Relaxed structures from a DFT study of these cases:
- an O vacancy with added Cl near the interface of amorphous SiO2 on amorphous InGaZnO4 (model 2)
- an O vacancy near the interface of amorphous SiO2 on amorphous InGaZnO4 (model 2)

They can include metastable forms and reference structures, such as a clean host or a free molecule. Learned potentials proposed many of the starting structures, and made any amorphous part.

A periodic cell (ClGa20In20O149Si35Zn20, charge +1), relaxed in r2SCAN:
245
Lattice="11 0 0 0 11 0 0 0 26.7144" pbc="T T T"
O 7.043 1.498 0.084
In 8.47 5.887 0.109
O 3.555 9.041 0.096
Zn 9.046 1.185 0.204
Zn 10.764 3.542 0.525
O 7.289 4.002 0.451
O 6.692 6.963 0.655
O 6.784 9.543 0.841
Zn 5.918 0.253 0.909
O 9.763 10.547 0.942
Ga 2.578 10.501 1.029
Zn 2.651 7.548 1.156
O 9.746 7.782 1.162
Zn 2.396 2.527 1.648
O 3.916 6.244 1.647
O 4.248 0.077 1.719
O 9.591 2.464 1.813
O 1.492 9.143 1.753
O 1.06 4.053 1.936
O 1.643 0.831 2.08
O 9.054 5.373 2.118
In 8.502 9.209 2.149
Zn 10.611 0.685 2.372
Zn 10.63 6.605 2.389
In 7.866 3.528 2.493
In 5.697 6.696 2.488
O 3.611 3.311 2.836
O 1.443 6.812 3.003
In 2.811 5.186 3.097
O 6.611 1.984 3.191
O 7.42 7.727 3.293
Ga 4.567 10.309 3.384
O 6.652 5.033 3.479
O 8.977 10.756 3.506
In 10.894 3.561 3.579
Ga 1.716 8.598 3.569
O 3.619 8.767 3.7
O 6.336 10.22 3.789
Zn 4.846 2.381 3.947
Ga 8.331 6.083 4.015
Ga 7.427 0.678 4.22
Zn 1.924 0.87 4.153
O 0.165 1.643 4.178
O 10.001 6.87 4.342
O 3.829 0.634 4.439
O 9.082 4.133 4.4
O 4.435 6.274 4.388
O 0.972 10.051 4.492
O 1.548 4.515 4.902
Zn 10.083 0.214 5.108
Zn 6.834 8.67 5.055
Ga 5.734 5.125 5.184
O 8.557 1.435 5.51
O 4.534 3.637 5.503
Ga 3.786 7.707 5.464
O 1.849 7.879 5.515
O 7.123 6.625 5.578
In 0.38 6.236 5.713
Ga 2.746 3.598 6.085
O 5.062 8.992 6.106
O 6.009 1.141 6.196
O 8.011 9.815 6.209
O 2.359 1.779 6.309
Ga 1.164 9.567 6.302
In 8.929 3.297 6.394
O 6.901 4.287 6.447
In 4.255 0.111 6.473
O 0.017 10.982 6.82
O 9.46 5.337 6.964
O 4.109 6.654 7.038
Zn 7.667 0.563 7.127
Zn 5.902 2.808 7.182
Ga 7.696 5.878 7.246
O 2.674 9.899 7.284
Ga 0.853 1.506 7.407
O 10.794 2.996 7.44
O 1.244 5.954 7.543
Cl 10.549 8.268 7.651
Ga 8.392 8.932 7.708
Zn 5.387 7.896 7.778
O 2.939 4.032 7.869
O 8.039 2.204 8.136
O 7.308 7.539 8.149
Zn 10.945 4.735 8.249
Ga 2.954 5.905 8.28
O 4.441 0.608 8.607
Zn 3.304 2.453 8.883
O 5.45 3.037 9.024
O 7.308 5.141 9.009
O 1.642 1.295 9.091
In 3.316 9.944 9.23
O 7.998 9.992 9.152
O 4.839 8.517 9.54
O 10.318 6.017 9.6
O 4.264 5.751 9.724
O 2.256 7.283 9.73
Ga 8.579 2.392 9.863
Ga 5.706 4.638 9.858
O 9.995 1.233 10.102
Ga 8.618 5.619 10.173
Ga 0.526 7.191 10.293
Zn 9.511 10.396 10.322
In 5.326 1.37 10.406
Ga 0.679 1.871 10.543
In 6.753 8.815 10.541
O 3.676 2.594 10.842
O 10.924 8.961 10.781
O 1.037 3.662 10.941
O 9.045 3.936 10.865
Ga 3.826 7.119 10.997
O 7.309 1.841 11.132
O 3.164 10.654 11.116
O 8.114 7.029 11.252
O 5.807 10.586 11.43
Ga 2.765 3.896 11.663
O 6.109 4.715 11.662
O 8.406 9.676 11.851
In 1.405 10.017 11.93
Zn 10.604 4.521 11.974
O 5.456 7.806 12.021
O 0.098 6.499 12.114
O 0.76 1.017 12.186
O 3.111 5.673 12.219
O 2.822 8.275 12.242
Zn 7.177 3.33 12.509
In 9.623 8.093 12.501
In 7.346 0.291 12.722
In 4.324 9.713 12.79
In 6.788 6.312 12.857
Zn 1.634 7.049 13.201
O 2.627 3.412 13.444
O 6.179 2.022 13.585
O 8.109 4.677 13.624
O 0.377 8.873 13.592
O 10.454 3.587 13.736
O 8.943 0.746 13.9
In 0.991 2.108 13.911
O 2.421 10.448 13.905
O 8.332 7.366 14.003
O 5.64 10.623 14.187
In 3.53 5.063 14.263
O 5.337 6.169 14.455
Si 9.219 4.121 14.684
Si 1.161 9.834 14.693
Si 5.599 1.143 14.821
O 0.146 0.054 15.068
O 2.185 6.532 15.071
Si 9.496 10.991 15.182
O 4.107 1.57 15.265
O 8.977 9.47 15.258
Si 8.213 8.079 15.46
O 8.473 3.009 15.572
O 4.064 8.203 15.63
Si 5.344 7.211 15.731
O 1.62 2.529 15.764
O 9.839 5.17 15.772
O 6.623 8.163 15.757
O 1.522 8.957 15.983
O 6.57 1.27 16.12
Si 2.573 7.742 16.126
Si 3.144 2.475 16.182
O 3.896 4.026 16.189
O 9.116 0.685 16.58
Si 8.007 1.855 16.594
O 8.857 7.331 16.714
O 5.181 6.224 17
Si 9.405 5.883 17.171
Si 4.69 4.759 17.477
O 3.168 2.004 17.704
O 2.645 7.41 17.684
O 5.939 3.877 17.913
O 8.246 5.061 17.927
O 8.003 2.414 18.1
O 10.598 6.146 18.216
O 0.746 0.817 18.386
Si 7.423 3.836 18.578
O 3.653 4.868 18.678
Si 2.003 1.805 18.804
Si 2.608 7.916 19.233
O 9.856 9.792 19.222
O 1.39 3.225 19.269
O 3.022 9.463 19.428
Si 10.853 0.062 19.533
Si 10.884 6.572 19.765
O 1.137 7.581 19.778
O 2.876 1.097 19.97
O 3.639 7.053 20.105
O 7.428 3.908 20.178
Si 3.819 5.461 20.19
O 9.941 1.159 20.324
O 9.694 7.449 20.441
Si 2.558 10.607 20.499
O 0.176 5.191 20.573
Si 9.283 9.013 20.578
O 0.962 10.487 20.576
Si 1.282 4.006 20.687
O 5.302 5.27 20.708
O 7.689 9.072 20.92
O 2.7 4.707 21.066
Si 6.51 4.473 21.391
O 7.754 0.571 21.818
Si 9.378 0.618 21.756
O 0.987 2.86 21.782
O 9.814 10.009 21.8
O 3.179 10.49 21.953
O 5.852 3.243 22.196
Si 7.225 10.047 22.166
O 7.316 5.496 22.304
O 5.636 9.893 22.268
O 10.01 1.536 22.921
Si 4.393 10.623 22.986
Si 0.439 2.267 23.169
O 8.811 7.46 23.326
O 4.883 1.109 23.369
O 9.631 5.039 23.369
Si 8.276 5.933 23.526
Si 5.311 2.642 23.572
O 7.839 9.795 23.653
O 1.366 1.213 23.997
O 3.958 3.379 24.135
O 0.444 3.479 24.22
O 0.98 5.999 24.206
Si 8.873 8.735 24.324
O 3.86 9.933 24.334
Si 10.791 4.921 24.46
O 6.485 2.866 24.681
O 3.256 7.342 24.748
O 10.322 9.234 24.76
O 7.615 5.713 24.95
Si 2.085 6.375 25.325
Si 4.016 8.668 25.311
O 5.606 8.377 25.354
Si 1.223 1.264 25.622
Si 3.487 3.531 25.672
O 8.175 8.29 25.747
O 2.766 4.962 25.877
O 10.27 4.96 26.015
O 10.813 1.83 26.193
O 2.413 2.352 26.203
O 1.544 10.794 26.212
Si 6.415 2.961 26.301
O 1.317 7.17 26.508
Si 6.737 8.314 26.473
O 4.8 3.195 26.608
In 0.017 9.031 26.682

A periodic cell (ClGa20In20O149Si35Zn20, charge +1), relaxed in r2SCAN:
245
Lattice="11 0 0 0 11 0 0 0 26.7144" pbc="T T T"
In 0.02 9.07 0.006
In 8.441 5.82 0.052
O 3.585 9.056 0.127
Zn 9.064 1.212 0.228
O 7.039 1.498 0.181
Zn 10.8 3.557 0.535
O 7.273 3.994 0.518
O 6.738 6.934 0.698
Zn 5.941 0.188 0.95
O 6.846 9.512 0.86
Ga 2.595 10.529 1.04
O 9.779 10.592 0.978
Zn 2.698 7.557 1.164
O 9.767 7.863 1.249
O 3.984 6.231 1.624
O 4.258 0.103 1.741
Zn 2.444 2.561 1.655
O 1.488 9.183 1.736
O 9.632 2.489 1.809
O 1.111 4.106 1.929
O 1.674 0.872 2.088
O 9.128 5.368 2.056
In 8.53 9.28 2.235
Zn 10.745 6.625 2.3
Zn 10.643 0.734 2.395
In 7.915 3.479 2.547
In 5.74 6.687 2.525
O 1.53 6.849 2.926
O 3.548 3.297 2.993
In 2.872 5.234 3.111
O 6.666 2.036 3.362
O 7.492 7.689 3.382
Ga 4.59 10.325 3.409
Ga 1.713 8.627 3.537
In 0.014 3.622 3.611
O 6.779 5.108 3.585
O 3.613 8.783 3.648
O 8.993 10.85 3.553
O 6.389 10.25 3.693
Ga 8.515 6.04 3.788
Zn 4.895 2.43 4.03
Zn 2.004 0.942 4.152
O 0.236 1.703 4.194
O 10.096 6.833 4.329
Ga 7.411 0.684 4.429
O 9.178 4.149 4.375
O 4.458 6.292 4.356
O 3.903 0.661 4.479
O 1.032 10.107 4.451
O 1.574 4.637 4.998
Zn 6.824 8.696 4.999
Zn 10.137 0.272 5.106
Ga 5.781 5.225 5.282
Ga 3.772 7.748 5.409
O 1.828 7.882 5.494
O 8.651 1.452 5.646
O 4.619 3.711 5.587
In 0.37 6.269 5.869
O 6.736 6.794 5.997
O 5.045 9.053 5.966
Ga 2.813 3.65 6.087
O 8.038 9.806 6.063
O 6.147 1.115 6.207
Ga 1.264 9.665 6.244
O 2.413 1.847 6.287
In 9.025 3.36 6.397
O 7.06 4.324 6.409
In 4.349 0.119 6.511
O 0.101 0.056 6.792
O 9.565 5.431 6.999
O 4.079 6.681 6.971
Zn 6.08 2.84 7.207
O 2.74 9.914 7.248
Zn 7.788 0.625 7.31
Ga 7.769 5.914 7.326
Ga 0.912 1.582 7.391
O 10.885 3.106 7.421
Zn 5.621 7.798 7.498
Cl 10.581 8.418 7.501
Ga 8.369 9.039 7.623
O 2.824 4.116 7.871
O 1.232 6.235 7.917
O 8.056 2.393 8.166
Ga 3.063 5.946 8.279
Zn 0.024 4.717 8.431
O 7.691 7.568 8.368
O 4.408 0.617 8.604
Zn 3.312 2.494 8.863
O 8.082 10.316 8.897
O 5.384 3.084 8.976
O 7.259 5.184 9.031
O 1.641 1.389 9.075
O 5.233 8.688 9.118
In 3.463 9.743 9.186
Ga 0.619 7.437 9.51
O 10.388 6.08 9.723
O 2.458 7.71 9.708
O 4.214 5.803 9.767
Ga 8.558 2.462 9.91
Ga 5.662 4.649 9.886
O 9.969 1.293 10.084
Ga 8.63 5.688 10.15
Zn 9.56 10.426 10.198
In 5.297 1.34 10.385
In 6.797 8.781 10.441
Ga 0.657 1.879 10.536
O 10.947 8.94 10.557
O 3.681 2.599 10.833
O 9.044 4.009 10.834
O 0.984 3.67 10.935
O 7.263 1.876 11.129
O 3.205 10.514 11.059
Ga 3.697 7.035 11.172
O 8.017 7.021 11.24
O 5.816 10.543 11.38
Ga 2.698 3.821 11.687
O 6.027 4.7 11.689
O 8.432 9.654 11.655
In 1.4 9.938 11.819
O 5.347 7.795 11.888
Zn 10.556 4.528 12.042
O 0.786 0.965 12.128
O 3.01 5.598 12.229
In 9.61 8.02 12.38
O 2.743 8.197 12.401
O 10.842 6.359 12.527
In 7.336 0.239 12.648
Zn 7.081 3.322 12.571
In 6.728 6.318 12.842
In 4.286 9.675 12.776
Zn 1.444 7 13.255
O 2.584 3.351 13.462
O 0.285 8.972 13.466
O 6.154 1.945 13.577
O 8.068 4.668 13.637
O 10.359 3.422 13.735
O 8.88 0.619 13.885
In 0.955 2.011 13.912
O 8.191 7.48 13.918
O 2.388 10.476 13.857
O 5.619 10.549 14.151
In 3.449 5.033 14.281
O 5.254 6.194 14.41
Si 1.116 9.841 14.602
Si 9.172 4.049 14.679
Si 5.579 1.057 14.807
O 0.115 0.056 15.045
O 2.139 6.479 15.109
Si 9.467 10.933 15.19
O 4.096 1.503 15.263
Si 8.143 8.056 15.433
O 8.991 9.412 15.375
O 8.347 2.981 15.563
O 3.999 8.211 15.613
Si 5.277 7.218 15.706
O 1.608 2.463 15.762
O 9.852 5.051 15.78
O 6.559 8.163 15.773
O 1.437 8.914 15.871
O 6.544 1.157 16.113
Si 2.511 7.736 16.1
Si 3.132 2.413 16.171
O 3.877 3.973 16.173
O 9.116 0.687 16.562
Si 7.955 1.802 16.586
O 8.757 7.192 16.626
O 5.106 6.207 16.956
Si 9.399 5.812 17.143
Si 4.666 4.732 17.447
O 3.168 1.961 17.703
O 2.579 7.462 17.671
O 5.941 3.885 17.871
O 8.301 4.973 17.969
O 7.935 2.338 18.102
O 10.581 6.189 18.176
O 0.742 0.791 18.407
Si 7.406 3.782 18.57
O 3.651 4.832 18.669
Si 2.004 1.782 18.805
Si 2.588 7.915 19.23
O 1.385 3.204 19.253
O 9.856 9.782 19.251
O 3.002 9.457 19.461
Si 10.849 0.053 19.561
Si 10.862 6.564 19.738
O 1.133 7.551 19.805
O 2.871 1.091 19.988
O 3.652 7.041 20.052
O 7.374 3.849 20.17
Si 3.803 5.448 20.171
O 9.931 1.144 20.353
O 9.682 7.436 20.442
O 0.128 5.163 20.524
Si 2.551 10.605 20.529
Si 9.281 8.999 20.6
O 0.955 10.492 20.618
Si 1.255 4 20.659
O 5.263 5.236 20.744
O 2.656 4.73 21.042
O 7.689 9.063 20.953
Si 6.503 4.458 21.39
Si 9.389 0.603 21.792
O 0.976 2.863 21.771
O 9.813 9.989 21.833
O 7.766 0.557 21.884
O 3.181 10.49 21.983
O 7.352 5.504 22.244
Si 7.233 10.031 22.205
O 5.896 3.249 22.263
O 5.643 9.896 22.295
O 10.034 1.524 22.949
Si 4.399 10.626 23.008
Si 0.459 2.272 23.17
O 8.849 7.431 23.339
O 4.877 1.116 23.392
O 9.646 5.014 23.362
Si 8.288 5.908 23.493
Si 5.33 2.637 23.618
O 7.832 9.746 23.696
O 1.398 1.231 24.004
O 3.984 3.395 24.173
O 0.483 3.493 24.216
O 0.981 6.023 24.227
Si 8.893 8.7 24.345
O 3.896 9.93 24.366
Si 10.807 4.923 24.454
O 6.484 2.82 24.756
O 3.264 7.353 24.787
O 10.325 9.233 24.794
O 7.589 5.654 24.899
Si 4.045 8.668 25.344
Si 2.083 6.391 25.352
O 5.63 8.351 25.406
Si 1.239 1.281 25.627
Si 3.493 3.55 25.698
O 8.21 8.197 25.762
O 2.762 4.975 25.898
O 10.271 4.956 26.008
O 10.827 1.851 26.189
O 2.421 2.371 26.225
O 1.564 10.815 26.22
Si 6.399 2.941 26.371
O 1.32 7.173 26.546
Si 6.782 8.28 26.506
O 4.787 3.212 26.667

A periodic cell (ClGa20In20O149Si35Zn20, charge +1), relaxed in r2SCAN:
245
Lattice="11 0 0 0 11 0 0 0 26.7144" pbc="T T T"
In 10.995 9.034 0.032
In 8.421 5.777 0.064
O 3.56 9.021 0.135
Zn 9.048 1.174 0.226
O 7.019 1.462 0.173
Zn 10.78 3.518 0.547
O 7.257 3.957 0.533
O 6.737 6.904 0.732
O 6.822 9.477 0.884
Zn 5.922 0.16 0.955
Ga 2.577 10.497 1.042
O 9.75 10.559 0.999
Zn 2.684 7.521 1.174
O 9.745 7.83 1.292
Zn 2.429 2.542 1.647
O 3.975 6.196 1.645
O 4.242 0.061 1.748
O 1.457 9.16 1.742
O 9.611 2.445 1.809
O 1.09 4.079 1.942
O 1.658 0.851 2.079
O 9.108 5.324 2.074
Zn 10.726 6.579 2.326
In 8.499 9.246 2.267
Zn 10.626 0.707 2.399
In 7.905 3.434 2.561
In 5.726 6.652 2.552
O 1.516 6.816 2.912
O 3.519 3.266 3.009
In 2.854 5.206 3.13
O 6.65 1.998 3.369
O 7.473 7.64 3.446
Ga 4.572 10.271 3.415
Ga 1.678 8.586 3.542
In 0.019 3.603 3.642
O 6.768 5.075 3.619
O 3.58 8.732 3.63
O 8.98 10.794 3.592
O 6.375 10.208 3.7
Ga 8.509 5.986 3.804
Zn 4.874 2.393 4.035
Zn 2.002 0.908 4.129
O 0.236 1.674 4.195
Ga 7.388 0.65 4.447
O 9.169 4.084 4.396
O 4.441 6.253 4.386
O 10.095 6.725 4.385
O 3.891 0.624 4.467
O 1.041 10.078 4.463
O 1.552 4.617 5.041
Zn 6.763 8.662 5.029
Zn 10.155 0.243 5.115
Ga 5.755 5.172 5.3
Ga 3.706 7.703 5.407
O 1.781 7.819 5.507
O 4.604 3.674 5.599
O 8.647 1.373 5.666
O 4.979 9.012 5.937
In 0.312 6.173 6
Ga 2.804 3.634 6.117
O 6.142 1.069 6.193
O 6.625 6.749 6.155
O 7.948 9.7 6.156
O 2.451 1.818 6.308
Ga 1.278 9.639 6.258
In 9.055 3.284 6.41
O 7.068 4.255 6.374
In 4.32 0.121 6.511
O 0.118 0.034 6.804
O 3.917 6.681 7.01
O 9.552 5.344 7.14
Zn 6.099 2.782 7.229
Zn 7.775 0.541 7.322
Ga 7.713 5.784 7.348
O 2.745 9.904 7.273
Ga 0.944 1.548 7.402
O 10.92 3.068 7.404
Cl 10.598 8.369 7.352
Zn 5.482 7.751 7.491
Ga 8.386 8.934 7.684
O 2.791 4.125 7.885
O 8.034 2.352 8.132
O 1.067 6.143 8.221
Ga 2.969 5.941 8.371
O 8.008 7.377 8.473
O 4.447 0.617 8.607
Zn 10.975 4.538 8.693
Zn 3.333 2.514 8.876
O 8.153 10.268 8.902
O 5.371 3.081 8.977
O 1.667 1.428 9.094
O 7.205 5.146 9.086
O 5.388 8.737 9.065
In 3.54 9.747 9.204
Ga 0.712 7.716 9.487
O 2.583 7.762 9.639
Ga 8.593 2.674 9.831
O 4.179 5.785 9.81
Ga 5.629 4.634 9.938
Ga 8.649 6.1 9.895
O 9.949 1.457 10.134
O 0.397 9.496 10.127
Zn 9.72 10.521 10.083
O 9.491 4.342 10.191
O 10.27 6.982 10.29
In 5.304 1.362 10.418
Ga 0.668 1.974 10.518
In 6.862 8.872 10.498
O 3.708 2.648 10.85
O 1.039 3.793 10.84
O 7.337 2.12 11.11
O 3.422 10.576 11.091
Ga 3.696 7.075 11.183
O 7.846 7.056 11.255
O 6.004 10.635 11.391
O 8.635 9.681 11.585
Ga 2.731 3.89 11.68
O 5.889 4.72 11.766
In 1.518 10.109 11.781
Zn 10.591 4.654 11.947
O 5.305 7.881 11.901
O 0.875 1.099 12.111
O 2.986 5.664 12.253
In 9.616 7.917 12.319
O 2.702 8.252 12.347
In 7.565 0.368 12.517
Zn 6.921 3.369 12.678
In 6.67 6.359 12.849
In 4.335 9.676 12.824
O 10.784 6.292 12.876
Zn 1.453 7.049 13.242
O 0.278 9.056 13.336
O 2.578 3.397 13.445
O 6.172 1.843 13.522
O 8.07 4.718 13.539
O 10.336 3.466 13.63
O 2.41 10.499 13.833
O 8.99 0.736 13.852
In 0.933 2.088 13.914
O 8.142 7.547 13.886
O 5.609 10.482 14.223
In 3.435 5.058 14.297
O 5.247 6.214 14.44
Si 1.111 9.85 14.524
Si 9.169 4.1 14.597
Si 5.6 1.001 14.797
O 0.147 0.069 15.03
O 2.152 6.492 15.119
O 4.133 1.527 15.245
Si 9.503 10.995 15.162
O 8.922 9.512 15.327
Si 8.145 8.113 15.402
O 8.3 3.032 15.453
O 4.003 8.238 15.63
Si 5.274 7.235 15.74
O 1.623 2.476 15.754
O 9.835 5.048 15.75
O 6.579 8.141 15.839
O 1.413 8.904 15.787
O 6.582 1.172 16.086
Si 2.505 7.761 16.089
Si 3.148 2.406 16.16
O 3.869 3.976 16.176
O 9.169 0.789 16.517
Si 7.977 1.872 16.526
O 8.876 7.273 16.55
O 5.064 6.22 16.982
Si 9.395 5.853 17.095
Si 4.636 4.738 17.454
O 3.166 1.935 17.689
O 2.544 7.511 17.665
O 5.911 3.893 17.879
O 8.219 5.088 17.897
O 7.98 2.442 18.031
O 10.564 6.158 18.168
O 0.743 0.769 18.414
Si 7.398 3.854 18.531
O 3.615 4.821 18.673
Si 2.009 1.762 18.8
Si 2.566 7.912 19.235
O 1.385 3.183 19.253
O 9.864 9.761 19.257
O 2.985 9.448 19.491
Si 10.846 0.041 19.569
Si 10.844 6.538 19.729
O 1.116 7.525 19.807
O 2.877 1.081 19.988
O 3.636 7.029 20.044
O 7.385 3.903 20.136
Si 3.778 5.436 20.174
O 9.909 1.124 20.352
O 9.666 7.411 20.436
O 0.106 5.135 20.515
Si 2.544 10.605 20.549
Si 9.276 8.977 20.6
O 0.947 10.505 20.645
Si 1.24 3.979 20.656
O 5.238 5.213 20.748
O 2.632 4.722 21.049
O 7.683 9.04 20.953
Si 6.499 4.455 21.376
Si 9.377 0.579 21.793
O 0.961 2.843 21.771
O 9.802 9.965 21.837
O 7.755 0.53 21.893
O 3.174 10.495 22.005
O 5.919 3.227 22.248
Si 7.225 10.002 22.209
O 7.329 5.5 22.252
O 5.634 9.867 22.297
O 10.022 1.5 22.95
Si 4.403 10.609 23.019
Si 0.447 2.249 23.169
O 4.896 1.097 23.395
O 9.616 4.976 23.377
O 8.845 7.401 23.362
Si 8.266 5.884 23.506
Si 5.342 2.623 23.607
O 7.818 9.714 23.703
O 1.386 1.207 24.003
O 3.99 3.374 24.161
O 0.469 3.467 24.22
O 0.951 5.999 24.237
Si 8.877 8.673 24.363
O 3.91 9.914 24.383
Si 10.784 4.892 24.463
O 6.487 2.811 24.755
O 3.234 7.339 24.781
O 10.306 9.21 24.82
O 7.564 5.634 24.912
Si 2.062 6.368 25.353
O 5.609 8.3 25.433
Si 4.028 8.641 25.352
Si 1.227 1.253 25.626
Si 3.486 3.526 25.684
O 8.192 8.173 25.782
O 2.757 4.953 25.885
O 10.25 4.919 26.02
O 10.814 1.818 26.192
O 2.409 2.352 26.216
O 1.554 10.789 26.219
Si 6.386 2.912 26.37
Si 6.765 8.244 26.528
O 1.304 7.139 26.557
O 4.775 3.183 26.66

A periodic cell (ClGa20In20O149Si35Zn20, charge +1), relaxed in HSE06:
245
Lattice="11 0 0 0 11 0 0 0 26.7144" pbc="T T T"
O 7.02 1.474 0.061
In 8.447 5.832 0.08
O 3.569 9.052 0.059
Zn 9.041 1.189 0.179
O 7.29 3.968 0.436
Zn 10.755 3.549 0.532
O 6.709 6.939 0.645
Zn 5.898 0.19 0.833
O 6.806 9.511 0.819
O 9.77 10.556 0.916
Ga 2.589 10.511 1.013
Zn 2.679 7.564 1.128
O 9.786 7.821 1.175
Zn 2.394 2.561 1.635
O 4.259 0.056 1.71
O 3.94 6.279 1.67
O 1.524 9.149 1.739
O 9.574 2.458 1.787
O 1.042 4.064 1.948
O 1.658 0.849 2.054
O 9.05 5.383 2.082
In 8.526 9.212 2.126
Zn 10.618 0.71 2.338
Zn 10.642 6.606 2.377
In 7.889 3.546 2.488
In 5.727 6.705 2.488
O 3.612 3.345 2.817
O 1.461 6.822 3.018
In 2.843 5.216 3.108
O 6.632 2.031 3.205
O 7.435 7.748 3.282
Ga 4.582 10.334 3.394
O 6.673 5.05 3.47
O 9 10.759 3.478
In 10.93 3.575 3.609
Ga 1.747 8.61 3.556
O 3.637 8.793 3.7
O 6.352 10.257 3.783
Zn 4.85 2.417 3.937
Ga 8.339 6.099 4.015
Zn 1.931 0.857 4.107
Ga 7.47 0.699 4.154
O 0.181 1.651 4.156
O 10.023 6.842 4.332
O 3.836 0.661 4.435
O 9.104 4.13 4.377
O 4.459 6.302 4.389
O 0.996 10.055 4.48
O 1.568 4.53 4.904
Zn 10.095 0.235 5.098
Zn 6.848 8.702 5.052
Ga 5.751 5.137 5.173
O 8.549 1.444 5.489
O 4.532 3.683 5.471
Ga 3.809 7.735 5.463
O 1.873 7.909 5.516
O 7.136 6.622 5.556
In 0.428 6.269 5.687
Ga 2.773 3.629 6.101
O 5.07 9.026 6.088
O 8.038 9.82 6.219
O 5.979 1.177 6.261
O 2.386 1.814 6.341
Ga 1.195 9.594 6.294
In 8.928 3.305 6.375
O 6.906 4.296 6.446
In 4.229 0.176 6.484
O 0.049 0.005 6.798
O 9.451 5.335 6.944
O 4.101 6.698 7.048
Zn 7.655 0.569 7.091
Ga 7.702 5.884 7.234
Zn 5.965 2.826 7.26
O 2.69 9.938 7.296
Ga 0.859 1.534 7.405
O 10.789 3.012 7.404
O 1.254 5.964 7.518
Cl 10.578 8.296 7.654
Ga 8.414 8.931 7.714
Zn 5.409 7.928 7.756
O 2.966 4.069 7.881
O 8.045 2.209 8.137
O 7.327 7.538 8.102
Zn 10.928 4.769 8.209
Ga 2.958 5.938 8.289
O 4.417 0.668 8.64
Zn 3.285 2.483 8.909
O 7.298 5.172 9.013
O 1.608 1.349 9.102
O 5.462 3.071 9.081
In 3.36 9.973 9.23
O 8.005 9.956 9.17
O 4.883 8.584 9.495
O 10.305 6.034 9.593
O 4.281 5.798 9.737
O 2.239 7.24 9.768
Ga 8.562 2.396 9.875
Ga 5.711 4.681 9.88
O 9.969 1.235 10.14
Ga 8.612 5.635 10.17
Ga 0.508 7.185 10.318
Zn 9.493 10.39 10.342
In 5.32 1.402 10.428
Ga 0.654 1.865 10.572
In 6.729 8.838 10.551
O 10.91 8.954 10.813
O 3.666 2.598 10.87
O 9.032 3.95 10.851
O 1.018 3.64 11.007
Ga 3.781 7.076 11.054
O 3.123 10.608 11.12
O 7.298 1.848 11.153
O 8.095 7.028 11.265
O 5.78 10.607 11.438
Ga 2.741 3.868 11.713
O 6.105 4.732 11.685
O 8.373 9.67 11.866
Zn 10.567 4.51 11.999
O 5.425 7.808 12.007
In 1.382 10.001 11.955
O 0.062 6.496 12.129
O 0.759 1.005 12.21
O 3.095 5.643 12.25
O 2.801 8.253 12.275
Zn 7.141 3.333 12.54
In 9.591 8.091 12.508
In 7.321 0.286 12.73
In 4.299 9.707 12.776
In 6.768 6.325 12.863
Zn 1.585 7.053 13.234
O 2.617 3.408 13.494
O 6.166 1.997 13.602
O 0.348 8.857 13.611
O 8.095 4.669 13.652
O 10.426 3.557 13.756
O 8.903 0.693 13.93
In 0.976 2.106 13.928
O 2.392 10.421 13.913
O 8.3 7.374 14.008
O 5.603 10.606 14.18
In 3.513 5.066 14.29
O 5.316 6.175 14.459
Si 9.197 4.094 14.705
Si 1.135 9.817 14.708
Si 5.581 1.114 14.829
O 0.121 0.032 15.083
O 2.175 6.526 15.087
Si 9.475 10.958 15.209
O 4.098 1.558 15.276
O 8.976 9.436 15.311
Si 8.192 8.057 15.48
O 8.446 2.982 15.587
Si 5.327 7.204 15.744
O 4.051 8.194 15.652
O 1.612 2.49 15.779
O 9.835 5.131 15.791
O 6.606 8.152 15.78
O 1.508 8.942 15.994
O 6.556 1.227 16.124
Si 2.562 7.735 16.14
Si 3.135 2.459 16.19
O 3.877 4.015 16.199
O 9.099 0.664 16.599
Si 7.983 1.823 16.603
O 8.825 7.281 16.718
O 5.166 6.205 16.998
Si 9.399 5.849 17.182
Si 4.68 4.743 17.482
O 3.172 1.996 17.712
O 2.635 7.396 17.693
O 5.934 3.868 17.903
O 8.257 5.019 17.945
O 7.969 2.379 18.108
O 10.591 6.138 18.217
O 0.756 0.81 18.393
Si 7.41 3.808 18.579
O 3.66 4.861 18.692
Si 2.01 1.795 18.811
Si 2.605 7.904 19.237
O 9.869 9.787 19.214
O 1.401 3.213 19.276
O 3.021 9.449 19.421
Si 10.863 0.053 19.534
Si 10.884 6.564 19.761
O 1.138 7.567 19.78
O 2.885 1.082 19.968
O 3.638 7.048 20.109
O 7.408 3.887 20.174
Si 3.819 5.458 20.199
O 9.95 1.149 20.318
O 9.7 7.447 20.432
Si 2.564 10.593 20.491
O 0.176 5.183 20.564
Si 9.293 9.01 20.563
O 0.97 10.478 20.575
Si 1.284 4.003 20.686
O 5.297 5.272 20.723
O 7.701 9.072 20.899
O 2.695 4.709 21.069
Si 6.507 4.466 21.388
Si 9.389 0.61 21.747
O 7.769 0.562 21.813
O 0.987 2.863 21.781
O 9.82 10.002 21.786
O 3.194 10.467 21.939
O 5.854 3.239 22.192
O 5.657 9.893 22.244
Si 7.245 10.039 22.151
O 7.328 5.486 22.285
O 10.018 1.527 22.91
Si 4.412 10.614 22.96
Si 0.438 2.267 23.163
O 4.883 1.103 23.342
O 8.815 7.447 23.312
O 9.636 5.037 23.363
Si 8.28 5.924 23.509
Si 5.311 2.63 23.559
O 7.853 9.777 23.638
O 1.368 1.221 23.992
O 3.961 3.369 24.119
O 0.435 3.477 24.212
O 0.985 5.991 24.199
Si 8.883 8.716 24.311
O 3.9 9.922 24.311
Si 10.792 4.92 24.453
O 6.48 2.845 24.67
O 3.262 7.344 24.716
O 10.327 9.21 24.755
O 7.61 5.699 24.924
Si 2.096 6.379 25.302
O 5.615 8.344 25.349
Si 4.032 8.658 25.285
Si 1.229 1.279 25.615
Si 3.494 3.537 25.65
O 8.187 8.26 25.729
O 2.791 4.974 25.852
O 10.268 4.962 26.003
O 10.823 1.84 26.186
O 2.414 2.372 26.188
O 1.556 10.812 26.202
Si 6.407 2.937 26.288
O 1.341 7.177 26.486
Si 6.754 8.28 26.457
O 4.8 3.194 26.588
In 0.025 9.039 26.671
